Relaxed structures: amorphous In63Sn31Ga6 oxide

A learned potential made each cell by melting and quenching, and DFT then relaxed it at 0 K.

A cell of the glass, with its volume free (Ga2In24O63Sn12), relaxed in r2SCAN+rVV10:
101
Lattice="10.9221 0 0 0 10.9221 0 0 0 10.9221" pbc="T T T"
O 6.327 7.541 0.097
O 8.386 4.93 0.519
O 5.26 10.288 0.508
O 3.188 3.517 0.683
O 10.792 7.042 0.676
Sn 7.077 0.315 0.814
In 1.365 2.365 0.919
In 1.586 10.304 0.863
O 2.773 8.588 1.032
In 10.324 5.061 1.097
O 8.083 2.011 1.209
O 1.972 5.665 1.341
In 6.581 5.822 1.26
Ga 9.373 8.412 1.344
O 0.121 0.815 1.372
O 8.364 10.002 1.829
Sn 1.407 7.493 2.062
O 0.112 9.16 2.05
Ga 4.604 10.341 2.264
O 3.013 0.335 2.442
O 4.725 5.84 2.364
O 8.257 7.333 2.425
Sn 3.223 4.518 2.536
O 6.122 0.457 2.843
O 5.22 8.716 2.843
O 1.606 3.066 2.934
In 8.173 2.878 3.04
O 9.871 4.265 2.974
O 7.197 4.777 3.123
In 10.282 0.022 3.197
O 0.097 6.664 3.359
In 7.289 8.954 3.446
O 4.236 3.17 3.698
O 2.377 8.127 3.792
In 8.939 5.957 3.934
Sn 2.795 1.722 4.003
In 4.289 7.225 3.994
O 9.679 1.827 4.123
O 2.695 5.537 4.225
O 9.131 9.721 4.431
O 1.185 0.369 4.468
In 0.038 3.464 4.64
O 6.874 2.503 4.733
In 5.995 4.607 4.847
O 6.071 6.796 4.934
O 4.019 0.494 5.035
Sn 6.011 0.704 4.957
Sn 1.147 6.678 5.107
O 6.4 9.716 5.132
In 2.485 9.697 5.254
O 1.867 2.728 5.645
O 10.635 5.314 5.637
O 8.72 7.231 5.562
O 8.034 4.618 5.798
O 0.62 8.519 5.779
O 3.958 8.381 6.104
Sn 9.555 8.973 6.274
In 0.479 1.034 6.45
O 4.892 4.69 6.592
In 6.104 8.19 6.563
In 7.975 2.681 6.74
O 10.113 2.732 6.712
O 2.257 6.242 6.692
O 6.76 0.984 6.843
In 2.879 4.224 6.825
O 2.004 10.641 7.007
Sn 8.924 5.898 7.116
O 9.946 10.697 7.215
O 7.856 9.036 7.394
O 10.026 7.526 7.851
In 3.008 7.712 7.91
O 7.015 6.483 7.989
O 6.929 3.563 8.317
O 1.442 4.228 8.313
O 4.188 1.135 8.546
In 6.077 0.195 8.621
Sn 5.588 5.063 8.59
O 5.556 9.067 8.608
O 0.755 1.422 8.665
Sn 10.705 3.306 8.693
O 9.491 4.901 8.713
Sn 2.45 0.212 8.84
O 3.862 3.956 8.875
O 4.235 6.556 9.221
In 9.771 0.149 9.278
O 9.173 2.144 9.331
In 7.395 8.246 9.327
O 3.01 9.284 9.293
O 1.631 6.916 9.425
Sn 10.869 7.826 9.631
O 0.436 9.807 9.899
O 7.792 10.546 9.892
In 2.426 5.093 10.057
In 4.373 2.46 10.241
O 6.224 1.624 10.347
In 7.687 3.303 10.315
O 9.109 8.341 10.42
O 5.855 4.483 10.605
In 4.495 8.414 10.561
O 2.568 0.973 10.725
O 0.412 3.812 10.706

A cell of the glass, with its volume free (Ga2In24O63Sn12), relaxed in r2SCAN+rVV10:
101
Lattice="10.8652 0 0 0 10.8652 0 0 0 10.8652" pbc="T T T"
O 2.197 6.357 0.071
Sn 8.313 1.185 0.411
O 7.616 4.247 0.353
In 6.016 5.536 0.497
O 9.844 2.728 0.593
In 7.794 8.363 0.64
O 3.669 0.714 0.903
Sn 0.046 9.823 0.99
In 4.363 2.678 1.162
In 3.019 7.974 1.245
O 10.751 6.231 1.323
O 0.986 0.733 1.382
O 6.457 1.638 1.457
In 1.492 4.854 1.616
In 8.994 5.114 1.606
O 4.458 6.422 1.594
In 5.369 10.492 1.68
O 7.446 6.598 1.832
O 9.126 0.549 2.158
O 5.664 4.141 2.418
O 9.6 8.816 2.409
O 1.277 8.956 2.429
O 6.876 9.271 2.38
O 3.055 3.727 2.511
In 10.569 2.051 2.59
O 3.891 9.239 2.727
O 8.719 3.403 2.992
O 2.117 6.443 3.016
In 2.497 0.047 3.079
Sn 6.892 2.674 3.149
O 0.383 3.961 3.242
Sn 0.199 7.391 3.172
Sn 4.128 5.34 3.276
O 4.485 0.958 3.404
Sn 8.325 10.087 3.529
O 9.472 6.201 3.582
O 1.273 1.502 3.856
In 7.31 6.76 3.93
O 7.18 0.803 4.105
O 5.206 6.702 4.386
In 1.98 3.267 4.623
In 3.969 8.543 4.748
In 9.718 4.503 4.769
O 5.916 2.888 4.869
O 7.997 8.515 4.876
O 9.707 10.543 4.91
O 3.546 4.559 5.066
O 7.638 5.05 5.088
O 2.594 10.088 5.12
Sn 5.415 0.842 5.205
O 0.231 7.759 5.186
O 5.597 9.703 5.486
O 8.994 2.753 5.741
O 0.651 4.796 5.891
Ga 9.961 8.998 5.928
O 3.153 7.255 6.153
O 3.807 1.341 6.418
O 1.156 1.891 6.398
Sn 7.198 3.522 6.367
In 4.595 5.796 6.55
Ga 6.958 8.742 6.506
In 9.977 1.146 6.563
In 1.271 6.792 6.808
Sn 2.216 0.055 6.922
O 6.373 1.608 7.022
O 6.287 7.035 7.023
O 0.302 10.201 7.027
O 8.79 8.257 7.294
O 5.529 4.102 7.375
In 0.956 3.605 7.604
O 8.704 0.029 7.741
O 8.206 4.563 7.745
Sn 4.594 2.419 7.95
O 6.33 9.388 8.123
O 3.352 9.652 8.146
O 3.003 3.563 8.154
In 7.938 6.547 8.347
O 0.424 7.943 8.318
O 1.278 5.451 8.548
O 10.388 2.607 8.64
O 4.076 6.291 8.637
In 6.875 0.352 8.741
In 9.983 9.571 8.758
In 4.942 8.128 8.907
O 1.961 0.908 8.959
O 4.838 1.059 9.359
O 7.644 2.05 9.641
In 8.856 3.762 9.558
Sn 2.981 4.954 9.653
O 9.345 5.825 9.778
In 0.277 6.813 10.035
O 6.675 7.168 10.032
Sn 3.23 10.572 9.972
In 0.641 1.854 10.325
O 10.048 0.19 10.377
O 4.623 4.095 10.511
O 9.778 8.488 10.638
O 1.798 3.606 10.79
O 4.469 9.112 10.781
O 1.734 9.31 10.753
O 7.271 10.351 10.785

A cell of the glass, with its volume free (Ga2In24O63Sn12), relaxed in r2SCAN+rVV10:
101
Lattice="10.9694 0 0 0 10.9694 0 0 0 10.9694" pbc="T T T"
In 8.559 1.946 0.23
O 9.119 0.011 0.408
O 6.574 0.468 0.405
O 9.388 3.809 0.369
O 2.209 10.616 0.378
O 3.603 2.246 0.513
Sn 0.103 10.692 0.507
O 6.441 6.387 0.744
O 8.274 8.47 0.767
O 6.641 3.213 0.966
O 1.283 4.422 1.244
Sn 3.236 4.077 1.507
Sn 2.335 8.554 1.561
O 0.342 8.933 1.565
O 4.513 8.47 1.706
O 9.453 6.137 1.767
In 2.755 0.89 2.06
In 8.291 4.241 2.146
O 0.607 0.779 2.282
In 6.528 1.22 2.407
O 8.492 2.017 2.499
O 1.994 6.828 2.522
In 9.502 8.267 2.478
In 6.128 6.999 2.731
In 0.299 5.42 2.845
O 2.669 2.779 2.95
O 4.352 5.049 2.933
O 4.591 0.719 2.981
O 2.631 9.834 3.097
O 6.57 10.241 3.497
O 7.038 5.258 3.602
Sn 4.624 9.702 3.554
O 9.66 10.009 3.724
O 7.822 7.767 3.814
O 9.57 4.294 3.897
O 10.468 7.05 4.038
Sn 0.317 0.121 4.12
O 6.575 2.519 4.244
In 3.155 6.406 4.173
O 4.793 7.805 4.217
O 1.648 4.796 4.514
In 8.717 2.365 4.636
In 5.526 4.315 4.686
Sn 2.419 2.91 4.894
In 8.693 6.047 4.856
In 7.954 9.594 4.925
O 2.119 0.924 4.965
O 10.592 1.669 5.18
O 0.977 9.717 5.432
In 5.556 1.184 5.544
O 4.287 2.856 5.553
O 4.353 10.412 5.56
O 7.675 0.523 5.74
In 0.049 7.891 5.823
O 4.392 5.65 5.852
O 2.187 7.136 5.936
O 9.076 8.726 6.424
Sn 2.519 10.418 6.469
O 7.506 5.779 6.606
O 10.248 5.84 6.553
O 8.377 2.886 6.683
O 1.714 3.256 6.708
In 1.24 5.239 6.709
O 5.881 8.323 6.977
Sn 3.977 7.148 7.122
In 0.216 1.946 7.298
O 5.893 0.915 7.639
O 9.864 0.442 7.728
Sn 7.945 1.15 7.714
O 0.469 8.468 7.732
O 3.367 9.025 7.739
In 8.895 4.58 7.785
O 1.823 0.64 7.921
Sn 7.025 7.088 8.077
O 2.58 5.926 8.285
Sn 9.689 9.445 8.277
In 5.294 9.96 8.296
O 10.526 3.553 8.453
O 5.138 6.515 8.775
O 8.673 7.792 8.93
O 7.857 10.343 8.855
O 5.079 3.61 9.083
Ga 3.482 4.543 9.227
O 7.608 2.28 9.359
O 7.739 5.48 9.356
O 4.134 0.391 9.472
O 2.16 3.291 9.467
In 1.11 7.605 9.461
Sn 2.401 1.266 9.861
O 6.051 8.882 9.922
In 5.577 1.764 9.982
O 10.853 6.047 10.001
O 10.834 9.365 9.96
In 0.289 3.938 10.395
O 0.475 1.5 10.454
In 6.188 4.672 10.519
In 8.969 6.685 10.748
O 2.718 7.85 10.69
In 4.795 7.471 10.782
Ga 7.55 9.891 10.753
O 3.987 5.215 10.966

A cell of the glass, with its volume free (Ga2In24O63Sn12), relaxed in r2SCAN+rVV10:
101
Lattice="10.9315 0 0 0 10.9315 0 0 0 10.9315" pbc="T T T"
O 3.927 1.168 0.147
Ga 4.483 2.918 0.061
Sn 9.779 3.939 0.303
O 6.937 8.669 0.303
O 6.627 5.642 0.424
In 5.357 7.285 0.383
O 7.95 3.073 0.494
O 3.129 4.056 0.469
In 10.868 6.774 0.694
O 4.427 9.321 0.673
O 0.68 4.787 0.893
O 9.382 10.678 0.939
O 3.383 6.788 0.952
Sn 2.609 8.634 1.24
O 6.764 0.632 1.428
O 9.306 5.553 1.495
In 0.153 0.81 1.643
O 5.311 3.296 1.678
In 4.726 0.12 1.866
O 10.182 2.709 1.896
In 7.738 9.639 1.929
O 0.91 7.943 2.088
In 3.998 5.028 2.158
O 1.907 2.033 2.342
Sn 7.55 6.017 2.253
O 2.606 10.3 2.33
In 7.106 2.597 2.429
O 5.614 6.639 2.575
Sn 0.889 3.708 2.677
O 8.284 7.823 2.959
O 2.074 5.168 3.318
O 6 9.682 3.323
O 7.46 4.438 3.504
O 0.135 0.463 3.713
O 4.325 1.023 3.713
Sn 2.199 0.643 3.873
O 7.784 1.348 3.935
In 1.072 7.289 4.079
O 4.493 4.446 4.179
O 10.074 6.098 4.216
O 3.257 7.301 4.195
In 5.274 7.899 4.233
O 0.01 3.408 4.427
In 9.636 1.725 4.813
Sn 8.959 7.658 4.972
O 10.76 8.626 5.033
In 4.376 2.568 5.134
In 6.525 10.813 5.052
Sn 3.14 5.512 5.234
O 2.361 10.106 5.248
O 2.303 2.056 5.283
O 6.985 6.813 5.332
O 8.129 9.37 5.533
In 7.257 4.718 5.638
Sn 10.56 4.84 5.826
O 1.318 6.005 5.876
O 5.195 9.111 6.045
O 8.94 3.577 6.096
O 4.784 0.893 6.47
O 5.833 3.449 6.497
O 4.469 6.286 6.549
In 0.617 9.898 6.493
O 10.25 0.736 6.556
O 7.516 0.819 6.609
O 3.237 3.908 6.628
O 9.383 6.367 6.731
Sn 3.611 10.162 6.837
Ga 1.964 2.451 7.08
O 0.455 3.551 7.271
In 6.08 7.525 7.307
O 2.358 8.572 7.379
In 8.587 10.201 7.463
O 1.876 0.481 7.649
Sn 4.674 4.692 7.849
In 6.254 1.819 7.877
O 6.543 5.564 8.017
O 10.35 9.015 8.011
In 9.858 2.31 8.085
O 7.246 8.839 8.344
In 9.869 6.957 8.662
O 7.972 2.739 8.793
O 4.004 10.399 8.806
O 2.65 2.586 8.898
O 3.237 5.497 8.966
Sn 2.645 7.428 8.983
O 9.376 0.404 9.155
O 4.727 7.731 9.214
O 5.338 3.407 9.35
O 6.388 0.61 9.529
O 0.875 6.345 9.466
Sn 2.626 0.693 9.614
In 7.261 4.517 9.702
O 9.241 5.194 9.681
In 5.776 9.632 9.729
O 10.899 2.92 9.922
In 1.691 4.292 9.862
In 10.57 9.815 10.046
O 1.819 8.735 10.322
O 9.715 8.01 10.501
In 8.033 1.106 10.617
O 1.04 0.276 10.741

A cell of the glass, with its volume free (Ga2In24O63Sn12), relaxed in r2SCAN+rVV10:
101
Lattice="10.9457 0 0 0 10.9457 0 0 0 10.9457" pbc="T T T"
Sn 1.192 6.308 0.029
In 1.853 2.06 0.1
O 3.891 0.83 0.283
In 9.637 3.372 0.274
In 10.546 9.002 0.257
O 5.34 3.502 0.477
O 9.046 10.429 0.474
O 7.391 7.756 0.612
O 4.694 6.405 0.749
O 8.277 4.931 1.043
O 4.349 9.289 1.053
O 10.807 7.316 1.541
O 1.255 9.997 1.476
O 2.214 5.724 1.648
Ga 4.892 0.079 1.736
O 8.393 2.119 1.669
In 6.733 3.344 1.922
O 6.641 10.376 1.984
O 1.945 2.337 2.145
Sn 8.544 0.168 2.321
Ga 3.982 6.194 2.449
O 10.363 3.967 2.458
In 9.485 5.9 2.474
In 6.86 8.236 2.636
O 5.508 1.719 2.684
O 3.448 0.15 3.039
O 10.361 0.957 2.985
In 1.382 4.306 2.961
In 1.186 8.008 2.995
Sn 1.343 0.382 3.053
O 8.835 9.279 3.073
O 3.13 7.634 3.292
In 3.683 2.253 3.571
O 3.469 4.424 3.574
O 5.487 6.529 3.586
O 7.579 3.969 3.684
O 8.227 6.879 3.679
In 9.268 2.696 3.807
O 0.277 6.258 3.846
O 5.758 9.226 4.172
O 0.905 9.664 4.171
O 7.93 0.928 4.257
In 5.902 0.307 4.456
O 1.86 1.6 4.615
In 6.998 5.561 4.88
In 4.201 8.157 4.994
In 8.828 8.576 5.021
O 1.043 4.163 5.16
O 4.765 1.852 5.347
In 3.367 4.904 5.628
O 9.902 2.19 5.769
Sn 10.896 5.782 5.76
O 9.076 4.95 5.911
O 7.29 7.427 5.921
O 2.684 6.767 6.039
O 5.412 4.685 6.084
O 10.419 7.714 6.116
Sn 1.034 2.372 6.233
O 3.249 9.659 6.212
In 1.086 9.762 6.189
O 9.57 10.127 6.192
Sn 8.391 0.767 6.327
O 6.599 10.701 6.45
O 7.392 2.55 6.726
Sn 5.396 2.822 6.967
O 2.794 3.418 7.003
O 1.046 0.609 7.144
O 4.911 7.951 7.105
In 9.038 3.632 7.564
In 4.798 10.21 7.567
O 0.405 5.815 7.722
Sn 6.729 7.588 7.771
O 0.139 2.966 7.989
In 2.952 7.632 7.989
O 1.168 8.678 7.967
O 4.72 1.234 8.158
Sn 10.396 7.687 8.217
O 8.846 0.973 8.379
O 8.517 6.988 8.351
In 1.642 4.25 8.69
O 5.546 3.651 8.787
In 10.903 0.657 8.89
O 6.676 9.277 8.976
O 9.846 9.541 9.184
O 6.058 6.48 9.344
O 3.94 9.086 9.306
O 2.744 5.994 9.387
O 8.68 4.188 9.485
Sn 7.996 10.633 9.705
O 1.759 0.245 9.862
O 3.14 3.215 9.917
Sn 5.024 2.037 10.001
In 4.579 5.021 10.138
O 10.336 6.945 10.111
In 8.133 6.107 10.264
O 6.628 0.909 10.416
O 1.613 8.228 10.63
O 10.759 1.763 10.68
O 0.639 4.409 10.657
In 5.506 8.139 10.687
Sn 2.787 9.851 10.855
